Relaxed structures from a DFT study of one CH4 molecule in amorphous SiBCN with 8% H (modelled as Si28B24N54C8H10)

They can include metastable forms, forms that only their symmetry keeps from distorting, and reference structures, such as a clean host or a free molecule. Many lattices were held, and may come from another functional. Learned potentials proposed many of the starting structures, and made any amorphous part.

A cell of the film with one added CH4 (24 B, 9 C, 14 H, 54 N and 28 Si atoms), relaxed in r2SCAN+rVV10:
129
Lattice="10.8446 0.0363 -0.2325 0.0377 11.1321 0.0623 -0.2344 0.0622 10.9848" pbc="T T T"
N 6.251 0.456 0.071
N 4.566 4.08 0.095
H 8.768 0.963 0.187
N 8.013 6.833 0.162
B 2.184 7.258 0.245
N 4.075 1.278 0.388
Si 3.376 2.835 0.371
C 7.332 4.054 0.545
N 3.611 7.674 0.495
N 8.383 1.826 0.56
H 0.193 7.787 0.672
B 5.796 4.559 0.846
N 1.149 8.097 0.844
C 1.302 11.11 1.019
B 6.224 9.017 1.293
Si 5.244 0.374 1.456
N 5.734 5.721 1.735
Si 7.261 6.684 1.677
N 5.084 9.8 1.753
Si 1.208 9.479 1.919
N 2.621 2.639 1.999
B 8.078 4.265 2.002
Si 1.558 1.298 2.099
Si 3.929 8.513 2.072
Si 7.769 1.646 2.174
H 0.858 5.377 2.266
N 6.965 8.269 2.282
N 8.587 0.237 2.588
N 8.215 5.61 2.561
N 6.106 1.192 2.655
H 10.526 6.455 2.838
N 2.656 9.328 2.816
N 8.377 3.145 2.895
H 2.744 5.155 2.872
H 8.026 10.621 2.989
N -0.018 9.643 3.103
Si 10.123 0.088 3.239
Si 4.902 5.731 3.236
C 0.645 5.925 3.19
N 0.338 1.459 3.281
N 4.388 7.368 3.35
N 3.533 4.729 3.356
H 1.43 6.666 3.376
Si 3.279 3.055 3.619
B 6.723 8.324 3.718
H 0.589 5.216 4.023
Si 5.357 0.885 4.232
Si 7.671 5.761 4.168
B 2.814 9.965 4.175
N 6.053 5.103 4.433
C 3.63 0.11 4.46
B 0.65 2.299 4.452
N 4.722 2.552 4.496
N 7.425 7.397 4.529
N 5.711 9.029 4.515
Si 8.777 3.311 4.609
B 4.636 8.088 4.614
N 2.034 2.593 4.727
Si 0.076 9.24 4.834
N 8.909 5.007 5.028
H 10.477 6.997 5.021
C 10.011 10.86 5.059
N 10.41 2.72 5.216
H 3.104 4.927 5.248
N 10.114 7.917 5.248
N 7.318 2.799 5.344
Si 5.802 3.641 5.332
C 1.829 9.114 5.284
N 6.732 11.102 5.292
H 7.018 7.429 5.464
B 6.093 9.838 5.636
Si 2.779 1.314 5.745
N 3.958 7.873 5.849
Si 8.412 10.832 5.863
B 2.507 7.879 6.009
H 7.386 2.149 6.114
N 2.908 4.86 6.244
B 9.108 7.958 6.246
N 1.402 0.369 6.319
Si 10.569 0.969 6.347
B 8.944 5.321 6.428
B 2.036 10.165 6.399
N 8.483 9.23 6.624
B 1.86 5.59 6.944
N 8.758 6.667 6.945
N 8.853 0.904 6.989
N 5.126 3.81 6.965
N 5.901 9.377 7.055
Si -0.137 3.529 7.201
B 3.891 4.582 7.228
N 2.105 7.02 7.18
N 9.128 4.117 7.253
Si 4.346 8.765 7.295
N 3.115 9.968 7.334
H 5.712 0.606 7.549
C 3.414 1.802 7.526
B 4.919 2.443 7.483
N 6.059 1.559 7.654
N 0.914 4.796 7.77
N 0.307 2.089 7.897
Si 7.426 9.291 7.924
Si 7.705 1.285 8.242
B 3.185 6.761 8.201
Si 3.299 0.115 8.328
B 8.192 6.635 8.263
B 8.373 4.029 8.478
Si 1.834 2.066 8.657
C 3.473 5.245 8.673
N 4.042 7.824 8.684
N 7.973 5.347 8.93
N 7.715 7.881 8.878
N 7.508 10.724 8.934
N 8.018 2.782 9.201
Si 1.837 4.832 9.334
N 1.917 0.439 9.357
N 4.635 10.968 9.386
B 4.406 5.051 9.922
N 1.974 3.192 10.01
Si 6.178 10.437 9.968
N 5.471 6.029 10.066
Si 4.698 7.611 10.266
B 7.318 7.922 10.259
B 4.729 0.761 10.407
Si 7.111 5.532 10.357
N 1.435 6.121 10.479
B 1.532 0.192 10.62
H 0.416 6.136 10.586
B 7.714 2.891 10.671
C 6.121 8.783 10.725

A cell of the film with one added CH4 (24 B, 9 C, 14 H, 54 N and 28 Si atoms), relaxed in r2SCAN+rVV10:
129
Lattice="10.8446 0.0363 -0.2325 0.0377 11.1321 0.0623 -0.2344 0.0622 10.9848" pbc="T T T"
N 6.139 0.538 0.014
N 4.6 4.032 0.101
N 8.012 6.866 0.14
H 8.742 0.964 0.16
N 3.839 1.129 0.258
B 2.179 7.222 0.278
Si 3.335 2.863 0.402
N 8.329 1.819 0.522
C 7.357 4.077 0.527
N 3.613 7.663 0.498
H 0.193 7.717 0.753
B 5.823 4.551 0.856
N 1.151 8.019 0.925
C 1.683 11.079 1.155
B 6.221 9.023 1.28
Si 5.205 0.335 1.423
N 5.761 5.715 1.738
Si 7.281 6.702 1.665
N 5.059 9.789 1.735
Si 1.254 9.472 1.9
B 8.106 4.288 1.982
Si 7.762 1.668 2.149
N 2.781 2.578 2.063
Si 3.931 8.469 2.08
N 6.967 8.291 2.269
Si 1.972 1.064 2.463
N 8.254 5.634 2.541
N 8.616 0.29 2.581
N 6.066 1.202 2.591
N 8.38 3.159 2.875
H 2.712 5.268 2.94
N 2.645 9.179 2.886
H 8.094 10.626 2.935
N 0.007 9.683 3.075
Si 10.173 0.136 3.217
Si 4.921 5.735 3.24
N 0.474 1.423 3.336
N 3.525 4.797 3.334
N 4.456 7.37 3.348
Si 3.317 3.146 3.617
B 6.692 8.335 3.704
Si 7.687 5.771 4.145
Si 5.326 0.923 4.177
B 2.756 9.89 4.167
C 3.462 0.191 4.272
N 6.077 5.099 4.423
B 0.671 2.323 4.452
N 4.736 2.578 4.489
N 7.384 7.399 4.513
N 5.688 9.059 4.509
Si 8.788 3.326 4.596
B 4.633 8.094 4.615
N 2.052 2.695 4.751
Si 0.042 9.251 4.798
H 10.408 7.005 4.945
N 8.934 5.025 5.003
C 9.984 10.872 5.035
N 10.41 2.719 5.219
N 10.059 7.928 5.186
N 7.329 2.827 5.342
Si 5.81 3.66 5.343
C 1.786 9.097 5.303
N 6.665 11.153 5.259
H 6.962 7.41 5.442
B 6.069 9.872 5.622
Si 2.734 1.348 5.736
H 2.632 4.064 5.705
N 3.941 7.897 5.84
Si 8.376 10.86 5.82
B 2.491 7.865 6.018
H 7.41 2.149 6.086
N 2.901 4.89 6.248
B 9.057 7.974 6.19
N 1.373 0.388 6.289
Si 10.539 0.983 6.329
B 8.944 5.338 6.407
B 1.996 10.176 6.385
N 8.423 9.249 6.566
N 8.726 6.686 6.911
N 8.814 0.922 6.955
Si 10.692 3.56 6.991
N 5.105 3.823 6.969
B 1.848 5.578 6.957
N 5.876 9.424 7.041
N 9.116 4.138 7.239
B 3.902 4.637 7.246
N 2.126 7.002 7.197
Si 4.327 8.798 7.285
N 3.101 10.001 7.285
H 5.692 0.619 7.538
C 3.392 1.816 7.486
B 4.894 2.45 7.471
N 6.037 1.572 7.647
N 0.893 4.795 7.78
N 0.281 2.076 7.917
Si 7.404 9.318 7.898
H 0.031 9.431 7.929
Si 7.686 1.31 8.221
B 8.159 6.659 8.229
B 3.19 6.775 8.216
Si 3.256 0.137 8.304
B 8.353 4.055 8.457
Si 1.795 2.026 8.724
C 3.484 5.267 8.699
N 4.043 7.854 8.679
N 7.68 7.903 8.847
H 10.574 8.091 8.769
N 7.948 5.374 8.903
N 7.507 10.75 8.927
C 0.136 9.067 8.955
N 8.004 2.806 9.177
H 1.19 9.046 9.222
Si 1.838 4.833 9.337
N 4.629 10.931 9.311
N 2.005 0.47 9.45
H 10.445 9.773 9.4
B 4.417 5.051 9.941
Si 6.169 10.474 9.944
N 1.96 3.216 10.033
N 5.465 6.043 10.082
B 7.312 7.953 10.237
B 4.638 0.722 10.319
Si 7.112 5.558 10.345
Si 4.691 7.63 10.26
N 1.441 6.091 10.506
B 7.704 2.907 10.644
H 0.432 6.06 10.676
C 6.122 8.822 10.715
B 2.195 0.419 10.895

A cell of the film with one added CH4 (24 B, 9 C, 14 H, 54 N and 28 Si atoms), relaxed in r2SCAN+rVV10:
129
Lattice="10.8446 0.0363 -0.2325 0.0377 11.1321 0.0623 -0.2344 0.0622 10.9848" pbc="T T T"
N 6.142 0.535 0.01
N 4.597 4.03 0.097
H 8.75 0.966 0.167
N 3.842 1.127 0.247
N 8.011 6.859 0.158
B 2.176 7.266 0.212
Si 3.338 2.857 0.405
N 8.334 1.819 0.53
C 7.35 4.073 0.535
N 3.613 7.66 0.483
H 0.188 7.793 0.642
N 1.145 8.086 0.828
B 5.814 4.55 0.855
C 1.694 11.098 1.165
B 6.216 9.019 1.283
Si 5.203 0.329 1.416
H 10.777 3.901 1.495
H 10.565 5.683 1.554
H 1.348 4.928 1.705
N 5.742 5.711 1.739
Si 7.261 6.697 1.675
N 5.051 9.784 1.729
Si 1.25 9.489 1.876
B 8.083 4.284 1.997
N 2.818 2.562 2.075
C 0.342 4.808 2.099
Si 3.924 8.459 2.068
Si 7.76 1.662 2.154
N 6.957 8.287 2.276
Si 2.006 1.053 2.491
N 8.62 0.289 2.583
N 6.066 1.188 2.589
N 8.219 5.629 2.56
N 8.364 3.155 2.884
N 2.63 9.161 2.87
H 8.102 10.623 2.942
H 2.689 5.3 3.103
N 0.008 9.681 3.065
Si 10.18 0.137 3.213
H 0.349 4.787 3.195
N 0.489 1.416 3.342
Si 4.918 5.732 3.25
N 4.449 7.367 3.346
N 3.529 4.795 3.373
Si 3.326 3.141 3.629
B 6.686 8.336 3.711
Si 5.328 0.911 4.174
Si 7.677 5.775 4.165
B 2.747 9.873 4.152
C 3.446 0.186 4.251
N 6.074 5.098 4.438
B 0.676 2.321 4.453
N 4.744 2.564 4.495
N 7.378 7.406 4.528
N 5.677 9.065 4.505
Si 8.786 3.326 4.601
B 4.629 8.094 4.61
N 2.057 2.69 4.759
Si 0.044 9.245 4.789
H 10.4 6.998 4.927
N 8.934 5.026 5.011
C 9.988 10.869 5.031
N 10.412 2.719 5.217
N 10.062 7.922 5.178
Si 5.813 3.653 5.349
C 1.79 9.088 5.295
N 6.671 11.143 5.266
N 7.333 2.824 5.353
H 6.96 7.426 5.459
B 6.073 9.864 5.626
Si 2.734 1.339 5.74
H 2.636 4.06 5.709
N 3.945 7.889 5.838
Si 8.387 10.854 5.827
B 2.495 7.858 6.016
H 7.416 2.147 6.096
N 2.907 4.89 6.244
B 9.079 7.971 6.202
N 1.375 0.375 6.296
Si 10.543 0.977 6.329
B 8.952 5.336 6.416
B 2.002 10.164 6.381
N 8.46 9.249 6.591
B 1.852 5.577 6.949
N 8.748 6.685 6.924
N 8.821 0.92 6.959
Si 10.696 3.555 6.985
N 5.106 3.812 6.971
N 5.896 9.398 7.041
N 9.121 4.134 7.244
B 3.908 4.633 7.244
N 2.126 7.001 7.196
Si 4.338 8.787 7.282
N 3.109 9.99 7.279
H 5.696 0.612 7.55
C 3.394 1.804 7.491
B 4.896 2.441 7.476
N 6.041 1.566 7.655
N 0.897 4.79 7.766
N 0.286 2.073 7.913
Si 7.424 9.312 7.909
Si 7.692 1.307 8.226
B 8.189 6.657 8.247
B 3.193 6.769 8.213
Si 3.251 0.122 8.308
B 8.365 4.052 8.466
Si 1.795 2.02 8.729
C 3.494 5.26 8.691
N 4.052 7.844 8.675
N 7.971 5.372 8.919
N 7.715 7.904 8.867
N 7.512 10.747 8.931
N 8.008 2.804 9.184
Si 1.841 4.836 9.319
N 4.63 10.92 9.309
N 1.995 0.455 9.45
B 4.422 5.045 9.934
Si 6.171 10.467 9.945
N 1.959 3.22 10.035
N 5.473 6.036 10.08
B 4.642 0.718 10.311
Si 4.699 7.623 10.255
B 7.325 7.949 10.252
Si 7.119 5.553 10.354
N 1.433 6.16 10.406
H 0.415 6.178 10.506
B 7.705 2.906 10.651
C 6.128 8.815 10.718
B 2.196 0.42 10.896

A cell of the film with one added CH4 (24 B, 9 C, 14 H, 54 N and 28 Si atoms), relaxed in r2SCAN+rVV10:
129
Lattice="10.8446 0.0363 -0.2325 0.0377 11.1321 0.0623 -0.2344 0.0622 10.9848" pbc="T T T"
N 6.184 0.555 0.021
H 8.698 1.06 0.141
N 4.499 4.185 0.053
N 7.957 6.937 0.119
B 2.12 7.352 0.197
N 4.008 1.376 0.337
Si 3.31 2.934 0.319
N 3.545 7.773 0.446
N 8.316 1.924 0.516
C 7.266 4.154 0.503
H 0.126 7.875 0.622
B 5.73 4.669 0.805
N 1.081 8.187 0.797
C 1.171 0.068 0.9
B 6.161 9.118 1.249
Si 5.177 0.472 1.406
Si 7.202 6.79 1.633
N 5.676 5.837 1.688
N 5.017 9.899 1.704
N 2.536 2.718 1.938
Si 1.135 9.57 1.871
Si 1.463 1.394 2.029
B 8.012 4.366 1.959
Si 3.862 8.611 2.025
Si 7.702 1.745 2.13
H 0.77 5.435 2.201
N 6.907 8.376 2.238
N 8.523 0.339 2.549
N 8.15 5.709 2.518
N 6.038 1.29 2.606
H 2.705 5.217 2.7
H 10.457 6.516 2.796
N 2.587 9.432 2.762
N 10.757 9.771 2.827
N 8.308 3.243 2.851
H 7.962 10.715 2.933
C 0.572 5.975 3.133
Si 10.057 0.18 3.2
N 0.277 1.549 3.245
N 3.488 4.799 3.2
Si 4.824 5.831 3.185
H 1.371 6.698 3.326
N 4.318 7.471 3.303
Si 3.219 3.158 3.536
B 6.658 8.425 3.673
H 0.515 5.257 3.959
Si 7.593 5.857 4.121
B 2.749 10.055 4.127
Si 5.29 0.981 4.183
C 3.568 0.199 4.413
B 0.581 2.402 4.409
N 4.643 2.647 4.446
N 5.976 5.202 4.383
N 7.353 7.493 4.485
N 5.646 9.131 4.467
Si 8.698 3.409 4.566
B 4.572 8.187 4.567
N 1.976 2.707 4.682
Si 0.011 9.326 4.789
N 8.83 5.103 4.983
H 10.404 7.084 4.974
C 9.946 10.948 5.018
N 6.628 0.071 5.181
N 10.341 2.822 5.168
N 10.046 8.005 5.203
C 1.765 9.196 5.237
N 7.234 2.902 5.299
Si 5.715 3.745 5.28
H 6.941 7.524 5.418
H 2.579 4.146 5.63
B 6.025 9.94 5.588
Si 2.721 1.388 5.685
N 3.901 7.975 5.803
Si 8.343 10.926 5.816
B 2.452 7.957 5.958
H 7.292 2.245 6.064
N 2.84 4.97 6.176
B 9.037 8.051 6.198
N 1.337 0.46 6.259
Si 10.502 1.056 6.301
B 1.969 10.252 6.349
B 8.866 5.415 6.383
N 8.413 9.324 6.576
N 8.784 1 6.94
Si 10.622 3.655 6.926
N 5.035 3.9 6.919
B 1.79 5.667 6.887
N 8.685 6.761 6.899
N 5.834 9.483 7.008
N 2.065 7.091 7.134
N 9.045 4.207 7.205
B 3.836 4.719 7.186
Si 4.283 8.864 7.248
N 3.042 10.06 7.29
B 4.844 2.534 7.439
H 5.643 0.7 7.499
C 3.34 1.894 7.472
N 5.987 1.655 7.606
N 0.834 4.883 7.713
N 0.235 2.178 7.848
Si 7.358 9.388 7.877
Si 7.635 1.382 8.195
B 8.125 6.732 8.219
B 3.126 6.862 8.16
Si 3.227 0.207 8.281
B 8.298 4.125 8.435
Si 1.764 2.16 8.607
C 3.422 5.356 8.633
N 3.985 7.926 8.64
N 7.649 7.979 8.833
N 7.91 5.445 8.889
N 7.441 10.822 8.886
N 7.944 2.878 9.157
N 1.845 0.534 9.308
Si 1.777 4.928 9.277
N 4.567 11.066 9.336
B 4.348 5.157 9.882
Si 6.111 10.535 9.92
N 1.911 3.29 9.955
N 5.415 6.131 10.024
Si 4.636 7.711 10.221
B 7.257 8.023 10.215
Si 7.053 5.633 10.319
B 4.663 0.86 10.357
N 1.373 6.21 10.431
B 1.449 0.284 10.567
B 7.644 2.989 10.629
H 0.357 6.211 10.558
C 6.059 8.883 10.681

A cell of the film with one added CH4 (24 B, 9 C, 14 H, 54 N and 28 Si atoms), relaxed in r2SCAN+rVV10:
129
Lattice="10.8446 0.0363 -0.2325 0.0377 11.1321 0.0623 -0.2344 0.0622 10.9848" pbc="T T T"
N 6.279 0.391 0.096
C 9.527 9.638 0.142
H 8.779 0.937 0.227
N 4.571 4.043 0.169
N 8.014 6.793 0.194
H 8.547 10.097 0.181
H 10.269 10.433 0.213
N 4.117 1.246 0.421
B 2.211 7.144 0.362
Si 3.388 2.79 0.464
N 8.385 1.792 0.604
C 7.343 4.016 0.595
N 3.628 7.605 0.569
B 5.81 4.518 0.911
H 0.229 7.592 0.876
N 1.178 7.922 1.031
H 9.601 8.976 1.001
C 1.586 10.978 1.206
B 6.225 8.975 1.328
Si 5.275 0.324 1.48
Si 7.285 6.649 1.72
N 5.766 5.678 1.797
N 5.082 9.757 1.795
B 8.107 4.234 2.045
Si 1.265 9.355 2.03
N 2.727 2.543 2.11
Si 3.965 8.439 2.142
Si 7.802 1.615 2.224
N 6.977 8.241 2.319
Si 1.902 1.053 2.43
N 8.259 5.582 2.599
N 8.65 0.234 2.662
N 6.13 1.142 2.687
N 8.401 3.112 2.942
H 2.741 5.171 2.936
N 2.684 9.161 2.959
H 8.105 10.581 3.002
N 0.028 9.6 3.192
Si 10.188 0.058 3.313
Si 4.926 5.68 3.297
N 0.469 1.36 3.394
N 3.539 4.721 3.38
N 4.452 7.312 3.409
Si 3.318 3.069 3.671
B 6.705 8.283 3.755
Si 7.696 5.719 4.203
Si 5.366 0.863 4.253
B 2.791 9.862 4.251
C 3.528 0.119 4.398
B 0.681 2.257 4.519
N 4.742 2.516 4.55
N 6.084 5.048 4.482
N 7.406 7.352 4.565
N 5.693 8.993 4.564
Si 8.794 3.272 4.658
B 4.638 8.029 4.676
N 2.062 2.619 4.816
Si 0.066 9.188 4.91
H 10.438 6.934 5.03
N 8.941 4.968 5.065
C 10.005 10.807 5.126
N 10.419 2.659 5.281
N 10.093 7.856 5.28
N 6.693 11.075 5.338
N 7.332 2.769 5.399
Si 5.812 3.606 5.398
C 1.811 9.053 5.383
H 6.986 7.367 5.495
B 6.074 9.8 5.68
Si 2.754 1.284 5.81
H 2.627 4.022 5.752
N 3.943 7.824 5.903
Si 8.393 10.789 5.904
H 7.415 2.099 6.15
B 2.496 7.809 6.082
N 2.89 4.843 6.304
B 9.08 7.901 6.272
N 1.388 0.334 6.373
Si 10.545 0.929 6.401
B 8.943 5.271 6.47
B 2.017 10.126 6.469
N 8.455 9.177 6.648
N 8.824 0.866 7.026
N 5.095 3.772 7.021
B 1.84 5.526 7.024
N 8.732 6.614 6.978
Si 10.687 3.507 7.053
N 5.876 9.331 7.087
N 9.107 4.066 7.296
B 3.896 4.592 7.299
N 2.109 6.953 7.263
Si 4.33 8.72 7.347
N 3.119 9.946 7.374
B 4.889 2.409 7.54
H 5.68 0.573 7.593
C 3.384 1.766 7.584
N 6.027 1.526 7.692
N 0.893 4.733 7.85
Si 7.395 9.236 7.944
N 0.278 2.026 7.984
Si 7.671 1.241 8.276
B 8.156 6.582 8.292
B 3.173 6.721 8.281
Si 3.28 0.079 8.392
B 8.346 3.98 8.518
N 4.032 7.793 8.746
Si 1.8 2.002 8.763
C 3.48 5.215 8.751
N 7.666 7.824 8.898
N 7.459 10.679 8.921
N 7.947 5.298 8.965
N 7.992 2.734 9.242
Si 1.848 4.765 9.408
N 4.63 10.932 9.423
N 1.929 0.388 9.466
B 4.408 5.013 9.998
Si 6.158 10.376 9.984
N 1.981 3.139 10.094
N 5.472 5.988 10.123
H 9.437 9.166 10.189
Si 4.695 7.562 10.32
B 7.298 7.872 10.289
B 4.756 0.727 10.438
Si 7.108 5.489 10.404
N 1.456 6.025 10.578
B 7.707 2.852 10.716
H 0.447 6.001 10.745
B 1.705 0.136 10.785
C 6.106 8.733 10.762

A cell of the film with one added CH4 (24 B, 9 C, 14 H, 54 N and 28 Si atoms), relaxed in r2SCAN+rVV10:
129
Lattice="11.104 -0.0794 -0.009 -0.0814 11.1302 0.3757 -0.0096 0.3697 10.8631" pbc="T T T"
Si 5.936 3.825 0.321
N 5.601 5.48 0.299
N 10.893 7.179 0.258
C 2.477 7.531 0.477
N 3.84 10.142 0.506
N 9.082 8.935 0.568
B 8.114 7.817 0.726
N 10.779 3.307 0.756
N 2.265 4.773 0.79
N 10.934 10.323 1.148
H 5.465 5.823 1.258
B 2.198 6.137 1.265
Si 5.729 8.33 1.264
B 9.462 10.146 1.292
C 2.133 1.717 1.383
Si 3.911 2.245 1.397
Si 1.312 3.401 1.437
B 4.814 10.801 1.421
Si 2.924 9.002 1.596
N 8.941 0.026 1.776
Si 10.685 6.446 1.81
N 7.146 7.487 1.805
N 4.612 0.786 1.871
N 6.118 3.347 1.927
B 9.954 3.618 1.931
C 6.004 10 1.915
N 9.559 4.996 2.176
N 1.259 6.346 2.39
B 0.462 9.951 2.354
C 4.303 8.197 2.494
N 1.908 10.016 2.609
B 5.055 4.195 2.725
Si 2.074 0.534 2.84
N 3.891 3.357 2.769
N 9.908 7.483 2.831
Si 7.356 10.718 2.881
B 6.968 2.8 2.968
N 9.906 2.612 3.109
B 5.031 9.424 3.107
B 8.464 5.059 3.216
N 5.236 5.457 3.178
Si 10.021 0.108 3.267
B 0.179 2.312 3.34
N 1.148 3.386 3.255
B 9.571 8.77 3.358
N 0.467 0.957 3.483
N 10.639 9.676 3.474
Si 4.91 0.672 3.603
C 6.76 1.22 3.588
N 7.813 3.811 3.6
Si 7.316 7.451 3.597
Si 4.447 6.809 3.721
B 1.491 6.556 3.797
C 8.132 9.067 3.881
Si 2.757 2.944 3.963
B 9.83 6.596 3.977
N 3.188 1.204 4.078
N 8.425 6.172 4.172
N 4.888 10.089 4.403
N 2.831 6.552 4.519
N 8.923 0.105 4.62
Si 9.113 3.119 4.578
C 0.149 6.369 4.638
N 5.857 7.542 4.56
B 7.825 1.115 4.74
H 5.973 4.071 4.997
B 8.108 9.952 5.124
Si 0.633 4.578 5.167
N 2.32 3.891 5.338
Si 5.644 8.94 5.535
N 8.141 2.18 5.659
N 10.246 3.811 5.677
N 5.954 3.576 5.897
Si 2.872 5.434 5.861
H 0.779 9.19 6.143
N 7.091 9.723 6.109
B 7.331 3.194 6.309
Si 0.141 6.929 6.448
N 4.344 5.374 6.68
N 1.215 5.538 6.771
B 5.079 4.077 6.885
H 8.915 6.7 6.862
N 4.8 8.287 6.87
N 0.719 8.525 6.916
H 7.064 10.242 6.982
Si 9.657 4.5 7.224
N 9.78 6.242 7.154
N 7.992 4.009 7.363
H 4.127 8.88 7.361
Si 4.89 6.728 7.633
H 4.571 1.022 7.851
H 7.252 0.919 8.117
B 1.05 4.84 8.102
N 5.353 3.524 8.222
N 10.886 4.121 8.46
Si 6.79 4.48 8.549
N 6.322 6.198 8.479
Si 1.17 8.943 8.565
N 4.256 1.255 8.794
N 2.271 5.079 8.825
B 2.442 6.503 8.866
N 3.724 7.05 8.852
N 2.811 9.64 9.005
H 8.274 10.729 8.986
N 1.248 7.316 9.148
H 6.512 10.487 9.112
B 4.662 2.604 9.168
C 7.319 11.22 9.191
H 9.37 1.416 9.621
H 8.527 7.534 9.603
N 11.016 9.604 9.601
N 10.386 1.492 9.658
H 7.389 0.476 9.84
N 1.779 0.649 9.935
Si 11.011 3.103 9.914
Si 3.168 11.103 9.884
Si 3.718 8.361 9.967
N 1.603 3.05 10.089
N 7.278 3.964 10.112
Si 6.327 6.925 10.081
Si 2.806 4.277 10.212
N 7.963 7.335 10.429
N 5.402 8.392 10.42
Si 0.124 11.246 10.384
H 8.098 4.442 10.497
C 4.373 3.31 10.581
B 1.125 7.583 10.566
B 10.299 8.802 10.685
B 1.882 1.814 10.779

A cell of the film with one added CH4 (24 B, 9 C, 14 H, 54 N and 28 Si atoms), relaxed in r2SCAN+rVV10:
129
Lattice="11.104 -0.0794 -0.009 -0.0814 11.1302 0.3757 -0.0096 0.3697 10.8631" pbc="T T T"
Si 5.931 3.828 0.317
N 5.588 5.482 0.295
N 10.889 7.177 0.254
C 2.475 7.53 0.475
N 3.846 10.136 0.508
N 9.07 8.934 0.553
B 8.109 7.81 0.723
N 10.781 3.31 0.752
N 2.262 4.771 0.785
N 10.926 10.306 1.153
H 5.445 5.826 1.252
B 2.194 6.137 1.26
Si 5.726 8.331 1.264
B 9.453 10.137 1.288
C 2.135 1.732 1.382
Si 3.915 2.25 1.395
Si 1.31 3.411 1.443
B 4.815 10.799 1.423
Si 2.923 9.001 1.595
N 8.938 0.017 1.776
Si 10.681 6.447 1.806
N 7.143 7.487 1.805
N 4.609 0.787 1.869
N 6.11 3.347 1.924
B 9.948 3.622 1.923
C 6.001 9.997 1.922
N 9.551 4.999 2.168
N 1.255 6.345 2.386
B 0.459 9.944 2.359
C 4.299 8.197 2.495
N 1.906 10.019 2.604
B 5.052 4.199 2.725
Si 2.073 0.538 2.824
N 3.887 3.363 2.766
N 9.903 7.485 2.826
Si 7.353 10.717 2.884
B 6.962 2.801 2.964
N 9.897 2.618 3.102
B 5.028 9.422 3.111
B 8.458 5.061 3.211
N 5.236 5.459 3.182
Si 10.019 0.102 3.261
B 0.169 2.314 3.324
N 1.14 3.391 3.258
N 0.459 0.961 3.445
B 9.57 8.769 3.366
N 10.642 9.671 3.486
Si 4.906 0.673 3.6
C 6.756 1.222 3.585
N 7.804 3.814 3.596
Si 7.313 7.452 3.597
Si 4.444 6.811 3.722
B 1.488 6.558 3.793
C 8.13 9.066 3.889
Si 2.753 2.946 3.959
B 9.827 6.597 3.973
N 3.184 1.207 4.067
N 8.423 6.172 4.169
N 4.883 10.091 4.406
N 2.828 6.553 4.516
N 8.922 0.108 4.616
Si 9.106 3.124 4.571
C 0.146 6.372 4.634
N 5.855 7.547 4.561
B 7.824 1.119 4.737
H 5.971 4.072 4.995
B 8.107 9.955 5.129
Si 0.63 4.58 5.158
N 2.317 3.892 5.334
Si 5.641 8.944 5.539
N 8.141 2.181 5.657
N 10.24 3.817 5.668
N 5.952 3.575 5.895
Si 2.868 5.434 5.859
H 1.639 0.39 6.002
H 0.762 9.19 6.145
N 7.088 9.73 6.117
H 0.402 1.651 6.202
B 7.328 3.193 6.308
Si 0.139 6.927 6.447
C 0.939 0.846 6.704
N 4.34 5.374 6.678
N 1.211 5.534 6.768
B 5.076 4.077 6.882
H 8.913 6.699 6.865
N 4.795 8.287 6.87
N 0.717 8.519 6.913
H 7.064 10.244 6.995
Si 9.654 4.499 7.221
N 9.778 6.24 7.154
N 7.989 4.008 7.361
H 4.127 8.881 7.365
H 0.101 11.261 7.416
H 1.479 1.263 7.554
Si 4.886 6.727 7.631
H 4.551 1.02 7.843
B 1.047 4.836 8.097
N 5.35 3.524 8.219
N 10.883 4.111 8.453
Si 6.787 4.482 8.547
N 6.32 6.198 8.477
Si 1.17 8.948 8.56
N 4.261 1.248 8.795
N 2.265 5.078 8.822
B 2.439 6.503 8.865
N 3.722 7.047 8.853
N 2.811 9.639 9.007
N 1.247 7.318 9.145
B 4.664 2.602 9.166
H 9.366 1.403 9.649
H 8.529 7.511 9.608
N 11.016 9.6 9.602
N 10.383 1.482 9.671
Si 11.011 3.097 9.911
Si 3.17 11.097 9.891
N 1.783 0.632 9.972
Si 3.719 8.361 9.966
N 1.603 3.036 10.071
N 7.275 3.968 10.111
Si 6.323 6.924 10.08
Si 2.8 4.271 10.206
N 7.963 7.316 10.434
N 5.405 8.395 10.417
Si 0.125 11.235 10.394
H 8.091 4.454 10.495
C 4.371 3.309 10.576
B 1.122 7.584 10.562
B 10.293 8.799 10.678
B 1.881 1.814 10.786
